Relaxed structures from a DFT study of these cases:
- W on In's site near the interface of amorphous Al2O3 on amorphous In3GaZn2O8
- W on In's site with added H near the interface of amorphous Al2O3 on amorphous In3GaZn2O8

They can include metastable forms and reference structures, such as a clean host or a free molecule. Learned potentials proposed many of the starting structures, and made any amorphous part.

A periodic cell (Al52Ga10In29O158WZn20, net moment 1 μB), relaxed in r2SCAN:
270
Lattice="11 0 0 0 11 0 0 0 26.1985" pbc="T T T"
O 7.549 9.469 0.243
O 0.351 10.064 0.191
In 8.229 3.526 0.42
O 5.547 7.165 0.63
Zn 6.943 0.252 0.74
In 2.56 3.745 0.652
Zn 3.599 0.356 0.771
O 9.24 5.189 0.998
Ga 5.732 5.274 1.057
In 3.473 7.466 1.103
In 9.416 9.097 1.059
O 5.991 3.182 1.173
O 1.317 7.734 1.156
O 3.855 5.226 1.418
In 0.11 6.019 1.435
Zn 0.005 2.451 1.647
O 3.289 9.689 1.738
O 9.129 2.27 1.784
O 3.318 2.048 1.926
Zn 1.349 9.712 1.947
O 1.029 3.995 2.281
O 5.918 0.143 2.388
O 9.456 7.505 2.421
O 0.886 0.814 2.539
O 8.93 10.53 2.541
Zn 8.471 5.741 2.704
In 5.352 2.107 2.826
O 6.538 5.63 2.759
O 3.922 7.274 3.178
Zn 4.117 5.214 3.415
Ga 10.382 0.122 3.499
Ga 2.351 1.553 3.472
Zn 8.803 2.716 3.611
In 4.259 9.45 3.595
O 0.281 9.46 3.647
O 0.567 6.522 3.652
O 9.407 4.507 4.036
In 7.329 10.632 4.011
Ga 10.207 7.766 4.135
O 6.163 8.938 4.145
O 7.131 1.838 4.17
O 4.741 3.558 4.195
O 3.587 0.394 4.288
In 0.632 4.441 4.337
Zn 2.314 7.132 4.337
O 10.101 1.535 4.606
In 6.422 6.918 4.568
O 2.66 5.292 4.83
O 1.776 2.583 4.894
O 8.548 7.191 5.036
O 2.994 8.717 5.276
Zn 1.218 9.5 5.388
O 8.791 10.222 5.553
In 6.262 3.043 5.658
O 6.853 5.072 5.718
O 10.852 8.16 5.93
In 8.96 5.085 6.065
Zn 4.066 0.452 6.153
In 3.139 3.894 6.204
O 6.241 0.15 6.286
O 0.091 4.859 6.349
In 9.133 1.103 6.427
O 5.306 7.087 6.377
Zn 1.139 1.581 6.506
O 4.509 2.316 6.592
O 8.112 2.964 6.756
In 8.861 8.49 6.866
O 1.424 10.664 6.877
Zn 0.378 6.608 7.094
In 3.887 8.259 7.22
Zn 5.89 5.577 7.385
O 10.616 1.746 7.648
O 2.093 2.841 7.713
O 9.339 6.522 7.669
O 4.338 10.32 7.747
O 1.792 7.784 7.916
W 6.419 10.816 8.047
O 4.214 4.69 8.06
O 7.175 8.994 8.137
Ga 0.953 9.514 8.224
O 8.227 0.493 8.329
In 3.973 2.545 8.697
O 5.977 1.638 8.807
O 10.174 9.236 8.801
In 7.777 2.862 8.864
O 6.849 4.854 8.954
In 0.389 3.051 9.077
Zn 8.671 5.65 9.268
O 4.391 8.068 9.368
O 9.488 3.898 9.673
Zn 2.269 7.482 9.849
O 1.753 9.693 9.893
In 3.87 10.133 9.945
O 3.207 1.125 10.033
O 6.014 10.357 10.027
In 9.317 0.057 10.094
In 4.851 5.198 10.082
In 6.567 8.252 10.146
O 1.884 3.709 10.377
O 8.51 7.236 10.433
Ga 10.183 8.072 10.353
O 10.79 1.438 10.459
O 0.527 6.885 10.625
Zn 1.414 0.469 10.706
O 4.696 3.204 10.674
O 7.961 1.675 10.789
Zn 6.002 1.655 10.944
O 3.213 6.288 11.072
O 6.036 6.431 11.272
Ga 3.036 2.687 11.549
O 9.897 9.53 11.53
In 9.315 2.882 11.816
In 1.462 5.263 11.846
Zn 7.925 6.285 12.131
O 3.721 9.556 12.052
In 4.49 7.48 12.301
O 2.097 1.259 12.351
O 10.872 3.998 12.436
O 6.28 8.698 12.493
O 8.006 4.442 12.59
O 5.284 1.272 12.697
O 2.948 4.028 12.825
Zn 5.432 10.393 12.867
O 10.012 1.392 13.319
Ga 9.914 8.945 13.291
O 8.674 7.545 13.469
Ga 0.832 1.422 13.631
O 0.609 8.342 13.735
In 2.417 9.455 13.66
O 3.414 7.536 14.006
O 0.955 5.625 14.052
Ga 5.871 2.081 14.219
O 5.692 3.919 14.239
Al 10.968 4.204 14.165
Al 7.556 4.184 14.279
Zn 3.843 4.486 14.357
O 7.683 2.386 14.502
In 7.117 8.492 14.519
O 1.272 10.925 14.604
O 6.289 10.403 14.675
O 0.933 2.862 14.757
O 9.382 9.899 14.809
O 9.449 4.476 15.041
Al 0.746 7.063 14.957
In 9.141 1.057 15.224
O 7.284 5.685 15.339
O 3.053 9.381 15.725
O 5.222 1.56 15.926
O 4.035 5.758 15.891
O 10.198 7.234 15.852
Al 3.634 7.633 15.853
O 5.615 7.67 15.901
Al 8.959 5.959 15.958
O 1.916 6.892 16.232
Al 6.119 0.049 16.287
O 2.994 3.518 16.294
Al 9.748 8.941 16.299
Al 1.805 10.511 16.287
Al 5.763 5.835 16.362
Al 1.222 2.634 16.52
O 8.064 8.441 16.6
O 10.381 2.045 16.705
Al 2.362 5.189 16.686
O 7.805 0.374 16.784
O 2.053 1.131 16.888
O 0.261 9.71 16.945
Al 4.519 2.858 16.961
O 0.628 4.315 17.037
O 5.72 4.169 17.209
Al 9.762 3.574 17.384
O 5.475 9.834 17.386
O 8.87 5.156 17.536
Al 6.522 8.267 17.466
O 8.022 2.875 17.816
O 6.594 6.406 17.945
O 3.849 7.745 17.858
Al 7.243 4.446 18.107
O 2.569 10.248 18.225
Al 7.893 1.22 18.336
Al 4.07 9.399 18.345
O 2.531 5.303 18.444
O 4.188 2.03 18.461
Al 2.522 1.132 18.721
Al 0.809 9.622 18.683
O 1.411 2.581 18.801
Al 2.687 6.965 18.939
Al 1.083 4.382 19.074
O 6.444 0.611 19.162
O 10.175 3.499 19.18
O 1.304 8.002 19.16
O 6.798 8.557 19.229
O 10.129 9.104 19.288
O 9.303 0.89 19.363
O 0.012 5.765 19.439
Al 10.861 1.861 19.532
O 0.766 0.218 19.559
Al 7.18 6.825 19.675
O 7.468 4.752 19.861
Al 9.404 5.049 19.942
Al 10.634 7.447 19.908
Al 5.052 1.562 19.974
O 8.891 6.821 20.024
O 4.503 9.379 20.137
Al 6.351 10.01 20.28
Al 9.449 10.367 20.271
O 3.318 0.901 20.411
O 3.396 6.802 20.545
O 1.803 4.331 20.9
O 5.897 6.413 20.856
O 5.886 2.854 20.968
O 7.938 10.228 21.069
O 0.41 1.919 21.274
Al 6.105 4.659 21.311
Al 4.793 7.787 21.29
O 5.536 0.385 21.386
Al 0.925 0.207 21.467
O 2.044 9.835 21.544
Al 3.761 10.499 21.484
O 9.808 4.652 21.623
Al 2.91 5.516 21.639
O 0.115 7.441 21.623
O 10.38 10.427 21.747
O 6.134 8.801 21.966
Al 1.338 3.114 22.089
O 4.332 4.598 22.201
Al 6.48 1.696 22.306
Al 1.666 8.168 22.386
Al 0.077 5.767 22.52
O 3.593 8.284 22.582
O 8.143 2.304 22.683
Al 7.517 9.589 22.658
O 7.147 4.87 22.823
O 1.853 6.316 22.805
O 2.734 2.435 23.003
Al 8.787 4.113 22.969
O 0.6 4.054 23.339
O 3.941 10.923 23.299
O 0.989 0.434 23.441
Al 10.412 10.007 23.441
Al 4.114 3.422 23.514
O 8.937 8.908 23.478
O 6.987 0.094 23.562
O 5.558 2.407 23.685
O 9.776 5.889 23.763
Al 2.622 0.884 23.884
O 0.71 8.814 23.855
O 4.956 6.43 24.094
Al 6.505 5.757 24.238
Al 4.102 7.905 24.21
Al 8.534 1.537 24.259
Al 5.374 10.8 24.344
Al 9.201 7.38 24.417
O 9.8 0.33 24.574
O 9.302 3.369 24.598
O 7.509 7.107 24.849
O 5.347 9.095 24.818
Al 0.032 3.857 24.974
O 3.982 3.399 25.3
O 2.78 8.049 25.346
Al 0.502 0.618 25.369
O 2.322 0.672 25.567
O 7.441 1.795 25.648
Al 5.66 2.601 25.592
O 6.547 4.591 25.575
Al 0.988 8.404 25.615
O 5.161 0.771 25.818
O 10.235 7.763 25.788
Al 6.512 8.212 25.832
O 0.378 2.333 25.884
O 1.002 4.95 25.969

A periodic cell (Al52Ga10In29O158WZn20, charge +2, net moment 1 μB), relaxed in r2SCAN:
270
Lattice="11 0 0 0 11 0 0 0 26.1985" pbc="T T T"
O 0.384 10.134 0.199
In 8.311 3.509 0.32
O 7.54 9.445 0.28
In 2.538 3.768 0.59
O 5.594 7.122 0.637
Zn 6.869 0.206 0.763
Zn 3.567 0.39 0.763
O 9.282 5.192 0.98
Ga 5.745 5.233 1.058
In 3.523 7.474 1.111
In 9.433 9.166 1.07
O 5.987 3.178 1.184
O 1.375 7.79 1.196
O 3.863 5.218 1.433
In 0.129 6.093 1.406
Zn 10.998 2.554 1.586
O 3.31 9.723 1.745
O 9.131 2.304 1.79
O 3.329 2.079 1.936
Zn 1.367 9.758 1.939
O 1.041 4.059 2.278
O 9.451 7.545 2.432
O 5.873 0.134 2.453
O 0.856 0.891 2.509
Zn 8.479 5.757 2.649
O 8.922 10.575 2.559
In 5.349 2.135 2.831
O 6.55 5.615 2.779
O 3.988 7.301 3.199
Ga 2.324 1.591 3.438
Zn 4.083 5.193 3.402
Ga 10.387 0.199 3.473
Zn 8.797 2.759 3.599
O 0.285 9.529 3.647
In 4.294 9.517 3.585
O 0.589 6.593 3.67
O 9.411 4.542 4.022
In 7.339 10.647 4.012
Ga 10.213 7.819 4.123
O 7.134 1.866 4.16
O 6.159 8.973 4.247
O 3.451 0.375 4.322
O 4.697 3.544 4.257
In 0.625 4.51 4.311
Zn 2.353 7.168 4.308
In 6.398 6.915 4.532
O 10.09 1.556 4.656
O 2.665 5.328 4.847
O 1.739 2.629 4.858
O 8.538 7.21 5.037
O 3.032 8.736 5.302
Zn 1.252 9.531 5.35
O 8.809 10.212 5.551
In 6.221 2.964 5.698
O 6.842 5.018 5.701
O 10.862 8.223 5.931
In 8.934 5.14 6.022
In 3.154 3.845 6.13
O 6.455 0.259 6.311
Zn 3.609 0.409 6.252
O 0.049 4.893 6.333
In 9.069 1.087 6.439
Zn 0.987 1.675 6.417
O 5.362 7.075 6.392
O 4.429 2.198 6.605
O 8.055 2.917 6.812
In 8.851 8.502 6.831
O 1.601 10.74 6.835
Zn 0.374 6.639 7.057
In 3.911 8.213 7.205
Zn 5.899 5.529 7.362
O 10.585 1.613 7.702
O 2.018 2.872 7.654
O 9.311 6.569 7.655
O 4.463 10.339 7.715
O 1.804 7.818 7.877
O 4.222 4.655 8.03
W 6.378 10.82 8.023
O 7.072 9.06 8.073
Ga 0.979 9.562 8.164
O 8.182 0.418 8.354
In 3.881 2.561 8.687
O 10.186 9.276 8.734
O 5.94 1.569 8.771
In 7.749 2.89 8.896
O 6.841 4.848 8.96
In 0.375 3.038 9.071
Zn 8.672 5.665 9.25
O 4.408 8.103 9.33
O 9.493 3.915 9.623
Zn 2.224 7.507 9.822
O 1.743 9.696 9.854
O 3.197 1.074 9.964
In 3.869 10.108 9.987
In 9.35 0.083 10.062
In 4.837 5.172 10.074
O 6.021 10.373 10.066
In 6.546 8.29 10.227
O 1.926 3.689 10.332
Ga 10.164 8.098 10.299
O 8.472 7.282 10.376
O 10.799 1.454 10.475
O 0.483 6.881 10.55
O 4.696 3.163 10.638
Zn 1.427 0.481 10.696
O 7.948 1.705 10.73
Zn 5.988 1.589 10.945
O 3.194 6.309 11.007
O 6.009 6.428 11.243
O 9.877 9.549 11.476
Ga 3.051 2.711 11.573
In 9.294 2.869 11.837
In 1.458 5.27 11.804
Zn 7.927 6.293 12.105
O 3.7 9.527 12.051
O 2.113 1.278 12.333
In 4.466 7.434 12.321
O 10.895 3.967 12.369
O 7.973 4.443 12.514
O 6.244 8.679 12.479
O 5.261 1.256 12.688
O 2.987 4.091 12.789
Zn 5.398 10.374 12.904
O 10.012 1.379 13.296
Ga 9.905 8.972 13.26
O 8.656 7.581 13.397
Ga 0.834 1.421 13.618
O 0.595 8.348 13.685
In 2.404 9.445 13.669
O 0.932 5.645 13.963
O 3.389 7.516 14.005
Al 10.967 4.21 14.102
Ga 5.866 2.087 14.202
O 5.687 3.922 14.198
Al 7.551 4.199 14.226
O 7.688 2.389 14.428
Zn 3.833 4.479 14.382
In 7.12 8.471 14.527
O 1.275 10.932 14.594
O 0.934 2.88 14.721
O 6.285 10.382 14.665
O 9.382 9.905 14.786
O 9.425 4.506 14.905
Al 0.735 7.06 14.91
In 9.123 1.064 15.214
O 7.276 5.705 15.289
O 3.039 9.37 15.712
O 10.179 7.23 15.795
O 5.221 1.557 15.9
O 4.038 5.758 15.902
Al 8.965 5.927 15.906
Al 3.624 7.622 15.864
O 5.612 7.67 15.897
O 1.896 6.867 16.194
Al 6.11 0.041 16.277
O 2.995 3.517 16.267
Al 9.747 8.935 16.276
Al 1.8 10.508 16.292
Al 5.772 5.835 16.355
Al 1.206 2.635 16.49
O 8.059 8.462 16.584
O 10.367 2.058 16.673
Al 2.353 5.182 16.692
O 7.791 0.383 16.773
O 2.03 1.135 16.881
Al 4.523 2.855 16.947
O 0.254 9.697 16.939
O 0.624 4.3 17.046
O 5.738 4.158 17.184
Al 9.763 3.545 17.447
O 5.47 9.831 17.383
O 8.868 5.115 17.468
Al 6.527 8.268 17.465
O 3.835 7.746 17.846
O 8.025 2.85 17.852
O 6.613 6.4 17.934
Al 7.255 4.432 18.1
O 2.564 10.241 18.207
Al 7.893 1.19 18.349
O 4.187 2.013 18.438
O 2.53 5.299 18.442
Al 4.07 9.397 18.352
Al 2.514 1.122 18.714
Al 0.803 9.604 18.683
O 1.403 2.567 18.821
Al 2.696 6.958 18.944
Al 1.1 4.367 19.099
O 6.448 0.58 19.183
O 10.164 3.483 19.233
O 1.307 7.985 19.164
O 6.812 8.548 19.227
O 10.137 9.084 19.307
O 9.31 0.866 19.371
O 0.015 5.734 19.492
O 0.773 0.2 19.573
Al 10.867 1.842 19.562
Al 7.197 6.817 19.667
Al 5.044 1.533 19.948
O 7.485 4.74 19.858
Al 10.648 7.431 19.933
Al 9.41 5.038 20.023
O 8.902 6.808 20.048
O 4.516 9.365 20.143
Al 6.367 9.985 20.301
Al 9.461 10.347 20.291
O 3.338 0.869 20.396
O 3.425 6.79 20.535
O 5.916 6.402 20.849
O 5.876 2.845 20.932
O 1.841 4.309 20.889
O 7.953 10.204 21.098
O 0.419 1.905 21.297
Al 6.097 4.655 21.292
Al 4.811 7.773 21.285
O 5.54 0.364 21.415
Al 0.93 0.19 21.475
Al 3.769 10.475 21.502
Al 2.942 5.5 21.624
O 0.14 7.421 21.648
O 2.054 9.828 21.568
O 9.76 4.675 21.732
O 10.391 10.409 21.769
O 6.159 8.772 21.967
Al 1.384 3.092 22.085
O 4.357 4.581 22.197
Al 6.421 1.71 22.254
Al 1.696 8.154 22.403
Al 0.152 5.759 22.561
O 3.629 8.286 22.584
O 8.116 2.152 22.681
Al 7.562 9.503 22.668
O 7.147 4.787 22.808
O 1.927 6.322 22.798
Al 8.704 3.879 22.903
O 2.778 2.395 22.977
O 0.692 4.065 23.316
O 3.941 10.894 23.334
O 0.984 0.424 23.473
Al 4.129 3.407 23.509
O 8.995 8.859 23.5
Al 10.464 9.992 23.465
O 7.03 10.984 23.645
O 5.57 2.373 23.684
Al 2.623 0.878 23.897
O 0.754 8.8 23.883
O 10.141 5.937 24.008
O 5.022 6.412 24.093
Al 8.351 1.236 24.23
Al 6.56 5.71 24.231
Al 4.132 7.867 24.206
Al 5.372 10.746 24.369
Al 9.309 7.365 24.484
O 9.787 0.289 24.596
O 9.267 3.498 24.555
O 7.593 7.048 24.85
O 5.38 9.046 24.831
Al 10.956 4.13 24.899
O 4.006 3.403 25.294
Al 0.471 0.732 25.366
O 2.826 8.049 25.365
O 2.3 0.803 25.589
Al 5.674 2.598 25.6
O 6.566 4.547 25.576
Al 1.039 8.446 25.642
O 7.436 1.756 25.662
O 5.161 0.746 25.834
O 0.324 2.478 25.836
Al 6.56 8.155 25.82
O 10.276 7.825 25.882
O 1.056 5.05 25.97

A periodic cell (Al52Ga10In29O158WZn20, charge +3), relaxed in r2SCAN:
270
Lattice="11 0 0 0 11 0 0 0 26.1985" pbc="T T T"
O 0.386 10.126 0.214
In 8.332 3.493 0.315
O 7.541 9.429 0.296
In 2.542 3.76 0.584
O 5.61 7.109 0.661
Zn 6.86 0.187 0.761
Zn 3.569 0.38 0.762
O 9.289 5.178 1.002
Ga 5.755 5.219 1.064
In 3.538 7.461 1.117
In 9.44 9.163 1.067
O 5.994 3.17 1.195
O 1.389 7.783 1.214
O 3.871 5.205 1.445
In 0.13 6.096 1.401
Zn 0.009 2.56 1.582
O 9.146 2.291 1.798
O 3.315 9.718 1.758
O 3.339 2.07 1.948
Zn 1.372 9.75 1.942
O 1.051 4.059 2.29
O 9.457 7.543 2.442
O 5.874 0.117 2.47
O 0.862 0.89 2.515
O 8.928 10.562 2.572
Zn 8.479 5.756 2.654
In 5.356 2.125 2.831
O 6.552 5.602 2.801
O 4.01 7.292 3.214
Ga 2.329 1.586 3.442
Zn 4.079 5.169 3.404
Ga 10.393 0.202 3.468
Zn 8.805 2.754 3.599
In 4.304 9.518 3.587
O 0.594 6.597 3.694
O 0.291 9.53 3.657
O 9.414 4.534 4.033
In 7.347 10.636 4.014
Ga 10.217 7.825 4.128
O 7.142 1.858 4.163
O 3.445 0.366 4.338
O 4.697 3.525 4.273
In 0.627 4.511 4.313
Zn 2.365 7.161 4.301
O 6.154 8.975 4.289
In 6.385 6.91 4.529
O 10.093 1.544 4.671
O 1.738 2.622 4.864
O 2.674 5.321 4.859
O 8.531 7.206 5.042
O 3.034 8.728 5.308
Zn 1.258 9.529 5.349
O 8.801 10.203 5.565
In 6.227 2.947 5.701
O 6.845 5.003 5.711
O 10.856 8.23 5.944
In 8.935 5.15 6.018
In 3.155 3.824 6.126
O 6.467 0.279 6.328
Zn 3.612 0.404 6.261
O 0.048 4.894 6.337
In 9.062 1.077 6.445
Zn 0.972 1.674 6.417
O 5.355 7.052 6.394
O 4.435 2.192 6.623
O 8.045 2.899 6.827
In 8.841 8.494 6.833
O 1.598 10.735 6.84
Zn 0.376 6.641 7.047
In 3.918 8.209 7.198
Zn 5.897 5.509 7.365
O 10.577 1.606 7.712
O 2.013 2.865 7.654
O 9.305 6.565 7.657
O 4.472 10.323 7.705
O 1.81 7.814 7.871
O 4.219 4.649 8.039
W 6.384 10.815 8.033
O 7.068 9.045 8.078
Ga 0.981 9.553 8.16
O 8.191 0.388 8.363
In 3.871 2.558 8.696
O 10.191 9.273 8.731
O 5.948 1.556 8.788
In 7.753 2.888 8.907
O 6.839 4.839 8.963
In 0.377 3.029 9.082
Zn 8.674 5.658 9.253
O 4.412 8.091 9.313
O 9.497 3.912 9.611
Zn 2.213 7.507 9.82
O 1.742 9.681 9.85
O 3.204 1.047 9.94
In 3.871 10.088 9.983
In 9.376 0.088 10.053
In 4.823 5.161 10.08
O 6.022 10.356 10.066
In 6.539 8.28 10.231
O 1.936 3.688 10.329
Ga 10.154 8.097 10.296
O 8.462 7.283 10.365
O 10.823 1.443 10.476
O 0.467 6.875 10.53
O 4.692 3.154 10.639
Zn 1.453 0.476 10.7
O 7.96 1.696 10.726
Zn 5.992 1.576 10.947
O 3.185 6.313 10.996
O 6 6.423 11.226
O 9.857 9.552 11.461
Ga 3.055 2.728 11.593
In 1.451 5.274 11.804
In 9.279 2.854 11.873
O 3.697 9.515 12.042
Zn 7.929 6.297 12.108
O 2.128 1.287 12.331
In 4.464 7.419 12.328
O 10.897 3.95 12.356
O 7.96 4.445 12.494
O 6.238 8.665 12.467
O 5.265 1.244 12.681
O 3.001 4.12 12.785
Zn 5.394 10.361 12.908
O 10.022 1.36 13.289
Ga 9.904 8.983 13.258
O 8.653 7.594 13.376
Ga 0.844 1.419 13.619
O 0.594 8.349 13.661
In 2.409 9.438 13.671
O 0.916 5.654 13.931
O 3.385 7.508 14.002
Al 10.967 4.21 14.092
Ga 5.873 2.079 14.195
O 5.688 3.913 14.185
Al 7.547 4.201 14.215
O 7.7 2.384 14.387
Zn 3.835 4.466 14.401
In 7.123 8.463 14.534
O 1.284 10.929 14.588
O 0.941 2.885 14.71
O 6.286 10.373 14.659
O 9.383 9.906 14.784
O 9.418 4.509 14.874
Al 0.732 7.061 14.895
In 9.124 1.063 15.216
O 7.275 5.711 15.272
O 3.042 9.365 15.706
O 10.175 7.229 15.776
O 5.229 1.554 15.89
O 4.042 5.76 15.907
Al 8.967 5.92 15.895
Al 3.625 7.617 15.869
O 5.614 7.67 15.895
O 1.893 6.858 16.177
Al 6.11 0.034 16.274
O 3.004 3.518 16.256
Al 9.75 8.933 16.276
Al 1.808 10.505 16.295
Al 5.778 5.835 16.358
Al 1.208 2.634 16.484
O 8.062 8.463 16.581
O 10.37 2.06 16.659
Al 2.352 5.18 16.695
O 7.79 0.384 16.767
O 2.035 1.137 16.874
Al 4.531 2.852 16.943
O 0.259 9.693 16.934
O 0.628 4.297 17.037
O 5.75 4.154 17.173
O 5.473 9.827 17.383
Al 9.768 3.538 17.455
O 8.87 5.105 17.452
Al 6.532 8.267 17.47
O 3.833 7.745 17.843
O 8.031 2.843 17.855
O 6.62 6.398 17.931
Al 7.262 4.425 18.099
O 2.569 10.24 18.198
Al 7.898 1.183 18.351
O 4.195 2.01 18.432
O 2.531 5.296 18.442
Al 4.074 9.394 18.357
Al 2.521 1.12 18.71
Al 0.806 9.599 18.681
O 1.406 2.562 18.818
Al 2.701 6.954 18.948
Al 1.109 4.362 19.109
O 6.454 0.573 19.186
O 10.169 3.478 19.238
O 1.313 7.981 19.165
O 6.818 8.544 19.23
O 10.141 9.078 19.305
O 9.317 0.858 19.371
O 0.022 5.726 19.501
O 0.78 0.193 19.573
Al 10.873 1.835 19.567
Al 7.205 6.812 19.67
Al 5.051 1.529 19.945
O 7.493 4.737 19.857
Al 10.655 7.427 19.938
Al 9.416 5.033 20.035
O 8.909 6.803 20.053
O 4.521 9.361 20.147
Al 6.374 9.98 20.307
Al 9.466 10.339 20.293
O 3.348 0.866 20.39
O 3.433 6.784 20.536
O 5.882 2.843 20.931
O 1.854 4.299 20.891
O 5.924 6.397 20.853
O 7.96 10.196 21.105
O 0.429 1.896 21.301
Al 6.103 4.652 21.295
Al 4.816 7.768 21.287
O 5.546 0.362 21.421
Al 0.937 0.181 21.472
Al 3.778 10.477 21.502
Al 2.952 5.493 21.627
O 2.067 9.825 21.578
O 9.764 4.669 21.745
O 0.148 7.417 21.653
O 10.399 10.398 21.771
O 6.163 8.765 21.973
Al 1.397 3.083 22.088
O 4.366 4.576 22.206
Al 6.422 1.713 22.253
Al 1.706 8.146 22.408
Al 0.165 5.753 22.561
O 3.637 8.268 22.593
O 8.119 2.134 22.697
Al 7.573 9.485 22.671
O 7.153 4.773 22.814
O 1.937 6.314 22.8
Al 8.708 3.861 22.908
O 2.787 2.382 22.983
O 0.708 4.059 23.316
O 3.947 10.882 23.341
O 0.984 0.415 23.484
Al 4.134 3.398 23.515
O 9.008 8.847 23.508
Al 10.477 9.985 23.468
O 5.577 2.364 23.692
O 7.037 10.953 23.663
Al 2.627 0.865 23.901
O 0.764 8.792 23.893
O 10.178 5.935 24.025
O 5.033 6.397 24.127
Al 8.34 1.196 24.234
Al 6.573 5.694 24.238
Al 4.138 7.849 24.214
Al 5.375 10.726 24.374
Al 9.326 7.355 24.489
O 9.79 0.275 24.609
O 9.277 3.516 24.563
O 5.38 9.029 24.848
Al 10.963 4.151 24.891
O 7.609 7.031 24.859
O 4.015 3.393 25.303
Al 0.472 0.731 25.367
O 2.835 8.034 25.379
O 2.303 0.794 25.596
Al 5.685 2.589 25.604
O 6.58 4.533 25.589
Al 1.05 8.436 25.649
O 7.444 1.743 25.67
O 5.169 0.732 25.843
O 0.336 2.481 25.84
Al 6.567 8.136 25.824
O 10.289 7.807 25.899
O 1.067 5.051 25.98
